Relaxed structures from a DFT study of the etch step (*O)3Si(OH) + HF(g) → (*O)2SiF(OH) + *OH (HF breaking the Si-O back bond) on amorphous SiO2 with 4.1 OH per nm²

They can include metastable forms and reference structures, such as a clean host or a free molecule. Learned potentials proposed many of the starting structures, and made any amorphous part.

A slab (FH13O60Si29), relaxed in r2SCAN+rVV10 with the first 34 atoms held:
103
Lattice="12.0481 0 0 -0.1842 12.0409 0 0 0 25" pbc="T T F"
H 6.495 8.504 6
H 1.397 2.37 6.221
H 5.891 4.253 6.189
H 11.44 11.547 6.235
O 0.269 11.591 6.618
O 0.771 2.226 6.933
O 8.161 3.645 7.092
H 10.633 4.226 7.212
Si 6.606 3.958 7.436
Si 6.571 8.685 7.449
Si 0.771 0.764 7.654
O 7.192 10.182 7.744
H 2.94 4.14 7.884
Si 9.444 3.98 8.027
O 5.941 2.668 8.148
O 7.549 7.546 8.092
O 5.076 8.57 8.086
O 2.237 0.405 8.21
O 6.488 5.182 8.481
O 9.145 0.083 8.704
O 11.695 0.874 8.784
O 9.067 5.368 8.81
O 3.884 10.753 8.875
O 9.703 2.679 8.951
Si 7.654 6.183 8.968
Si 7.948 10.878 9.001
Si 3.326 0.06 9.347
Si 10.2 1.178 9.301
Si 4.285 9.267 9.312
O 8.806 9.659 9.647
O 2.968 8.441 9.835
O 6.863 11.426 10.101
O 5.329 9.28 10.562
O 2.308 11.819 10.685
Si 3.045 4.318 9.324
O 3.083 5.915 9.426
O 4.469 1.165 9.659
Si 5.374 2.508 9.672
O 4.393 3.742 9.991
O 1.823 3.678 10.183
O 7.322 6.419 10.536
Si 2.881 7.013 10.563
O 6.527 2.613 10.817
O 10.355 1.097 10.9
Si 9.2 9.473 11.214
O 1.44 6.699 11.254
O 11.722 3.292 11.51
O 10.686 10.002 11.496
O 4.143 7.035 11.587
Si 1.282 3.312 11.656
O 9.01 7.957 11.705
Si 7.114 11.492 11.707
O 9.038 3.191 11.751
Si 10.444 2.377 11.896
Si 4.97 8.411 11.918
O 7.979 0.862 12.035
Si 7.615 2.434 12.015
Si 7.663 7.085 11.965
Si 2.009 0.282 12.14
O 8.181 10.358 12.099
O 1.941 1.925 12.203
O 0.33 11.799 12.367
O 6.418 8.006 12.486
O 1.636 4.536 12.741
Si 1.162 6.135 12.748
O 5.873 11.331 12.73
O 3.973 9.269 12.848
Si 11.422 10.588 12.81
O 7.945 6.057 13.172
O 11.697 6.169 13.333
O 2.766 11.634 13.267
O 10.735 1.864 13.387
O 0.239 9.333 13.352
O 7.161 2.764 13.529
O 1.956 7.19 13.696
O 10.36 11.241 13.866
Si 3.38 10.29 13.959
H 1.363 3.839 14.279
Si 1.171 8.475 14.368
Si 5.972 11.289 14.385
Si 10.351 0.721 14.469
H 8.049 10.465 14.605
Si 8.231 6.483 14.733
O 9.692 7.225 14.749
O 8.802 0.972 14.837
Si 11.178 6.631 14.835
Si 7.426 1.866 14.891
O 2.293 9.506 14.879
O 7.142 10.264 14.865
O 4.584 10.697 14.934
O 6.273 0.737 14.952
F 1.041 3.528 15.118
H 7.037 8.365 15.144
O 7.092 7.419 15.35
O 0.147 7.774 15.411
O 8.354 5.137 15.637
O 11.348 0.845 15.73
H 11.82 4.676 15.748
H 11.874 1.644 15.813
O 11.11 5.333 15.809
H 9.263 4.964 15.934
H 7.551 3.723 16.082
O 7.33 2.778 16.192

A slab (FH13O60Si29), relaxed in r2SCAN+rVV10 with the first 34 atoms held:
103
Lattice="12.0481 0 0 -0.1842 12.0409 0 0 0 25" pbc="T T F"
H 6.495 8.504 6
H 1.397 2.37 6.221
H 5.891 4.253 6.189
H 11.44 11.547 6.235
O 0.269 11.591 6.618
O 0.771 2.226 6.933
O 8.161 3.645 7.092
H 10.633 4.226 7.212
Si 6.606 3.958 7.436
Si 6.571 8.685 7.449
Si 0.771 0.764 7.654
O 7.192 10.182 7.744
H 2.94 4.14 7.884
Si 9.444 3.98 8.027
O 5.941 2.668 8.148
O 7.549 7.546 8.092
O 5.076 8.57 8.086
O 2.237 0.405 8.21
O 6.488 5.182 8.481
O 9.145 0.083 8.704
O 11.695 0.874 8.784
O 9.067 5.368 8.81
O 3.884 10.753 8.875
O 9.703 2.679 8.951
Si 7.654 6.183 8.968
Si 7.948 10.878 9.001
Si 3.326 0.06 9.347
Si 10.2 1.178 9.301
Si 4.285 9.267 9.312
O 8.806 9.659 9.647
O 2.968 8.441 9.835
O 6.863 11.426 10.101
O 5.329 9.28 10.562
O 2.308 11.819 10.685
Si 3.005 4.286 9.332
O 2.986 5.882 9.464
O 4.475 1.165 9.663
Si 5.368 2.519 9.681
O 4.384 3.752 9.985
O 1.806 3.562 10.154
O 7.291 6.447 10.517
Si 2.848 7.018 10.572
O 10.322 1.075 10.902
O 6.501 2.636 10.871
Si 9.221 9.481 11.207
O 1.409 6.797 11.29
O 10.716 9.971 11.487
O 11.727 3.242 11.558
O 4.145 7.019 11.562
Si 1.297 3.286 11.673
O 8.999 7.968 11.702
Si 7.102 11.466 11.708
O 9.034 3.169 11.766
Si 10.441 2.339 11.918
Si 7.638 7.12 11.93
Si 4.948 8.403 11.909
O 7.898 0.853 12.096
Si 7.608 2.433 12.053
O 8.219 10.382 12.094
Si 2.016 0.265 12.151
O 1.951 1.897 12.226
O 0.343 11.757 12.384
O 6.4 8.018 12.495
O 1.691 4.561 12.625
Si 1.178 6.103 12.744
O 5.864 11.216 12.716
O 3.927 9.231 12.84
Si 11.446 10.536 12.816
O 7.925 6.043 13.089
O 11.702 6.124 13.328
O 2.77 11.601 13.276
O 10.665 1.799 13.406
O 0.236 9.266 13.361
O 7.278 2.771 13.63
O 1.962 7.133 13.737
O 10.378 11.167 13.878
Si 3.352 10.246 13.965
Si 1.167 8.413 14.385
Si 5.962 11.187 14.367
Si 10.367 0.639 14.496
H 8.131 4.231 14.607
H 8.04 10.391 14.625
Si 8.236 6.372 14.654
Si 11.189 6.557 14.826
O 9.68 7.112 14.765
O 6.258 0.661 14.88
O 8.806 0.84 14.889
Si 7.448 1.736 14.932
O 2.271 9.465 14.896
O 7.134 10.18 14.88
O 4.576 10.617 14.935
O 8.388 4.87 15.298
H 7.058 8.184 15.295
O 7.117 7.223 15.414
O 0.132 7.702 15.425
F 0.639 3.179 15.536
O 11.36 0.795 15.742
H 0.124 3.978 15.658
H 11.867 1.621 15.806
O 11.207 5.227 15.794
H 10.317 4.857 15.922
O 7.313 2.562 16.295
H 7.558 3.492 16.352
